Relaxed structures from a DFT study of the gas-phase oxidative addition Cu(hfac) + Si2H6 → Cu(SiH3)2(hfac); hfac: hexafluoroacetylacetonate

They can include metastable forms and fragments. Learned potentials proposed many of the starting structures.

A free molecule (5 C, 1 Cu, 6 F, 7 H, 2 O and 2 Si atoms, singlet), relaxed in ωB97X-D3(BJ):
23
pbc="F F F"
Cu -0.071 1.126 0.392
O -0.088 -0.615 1.317
C -0.001 -1.711 0.71
C 0.116 -1.943 -0.669
H 0.175 -2.968 -1.023
C 0.163 -0.901 -1.607
O 0.112 0.338 -1.407
C 0.305 -1.264 -3.105
F 1.452 -0.76 -3.59
F 0.313 -2.589 -3.324
F -0.711 -0.737 -3.805
C -0.024 -2.931 1.663
F 1.032 -2.884 2.49
F -1.14 -2.914 2.408
F 0.017 -4.105 1.01
Si 0.419 3.327 -0.044
H -0.597 3.906 -0.952
H 0.909 4.368 0.894
H 1.593 2.801 -0.791
Si -0.806 2.528 2.057
H -1.868 1.512 2.286
H 0.169 2.565 3.169
H -1.467 3.85 1.921

An intermediate (5 C, 1 Cu, 6 F, 7 H, 2 O and 2 Si atoms, singlet), relaxed in ωB97X-D3(BJ):
23
pbc="F F F"
Cu 0.718 -0.108 -0.967
O 0.829 -0.834 0.894
C -0.055 -0.581 1.745
C -1.218 0.197 1.615
H -1.868 0.298 2.479
C -1.585 0.853 0.427
O -0.998 0.878 -0.68
C -2.894 1.683 0.429
F -2.626 2.965 0.132
F -3.74 1.208 -0.5
F -3.534 1.663 1.611
C 0.23 -1.239 3.118
F 0.344 -2.57 2.977
F 1.387 -0.774 3.618
F -0.731 -1.007 4.029
Si 1.398 -1.285 -2.988
H 0.746 -1.085 -4.3
H 0.263 -1.532 -1.986
H 2.239 -2.501 -2.961
Si 2.602 0.615 -2.327
H 4.004 0.283 -1.994
H 1.983 1.177 -1.04
H 2.506 1.696 -3.331

An intermediate (5 C, 1 Cu, 6 F, 7 H, 2 O and 2 Si atoms, singlet), relaxed in ωB97X-D3(BJ):
23
pbc="F F F"
Cu 0.402 0.329 -1.092
O -0.849 1.21 0.195
C -1.127 0.681 1.297
C -0.682 -0.537 1.837
H -1.042 -0.825 2.821
C 0.205 -1.403 1.175
O 0.744 -1.278 0.05
C 0.611 -2.716 1.891
F 0.269 -3.775 1.139
F 1.942 -2.747 2.072
F 0.032 -2.865 3.094
C -2.111 1.533 2.139
F -1.605 2.761 2.337
F -3.278 1.665 1.486
F -2.376 1.001 3.344
Si 2.032 1.436 -2.521
H 3.321 0.817 -2.895
H 1.921 1.298 -0.997
H 2.006 2.887 -2.801
Si 0.221 0.332 -3.521
H -0.643 1.273 -4.266
H -0.662 -0.276 -2.425
H 0.67 -0.8 -4.36
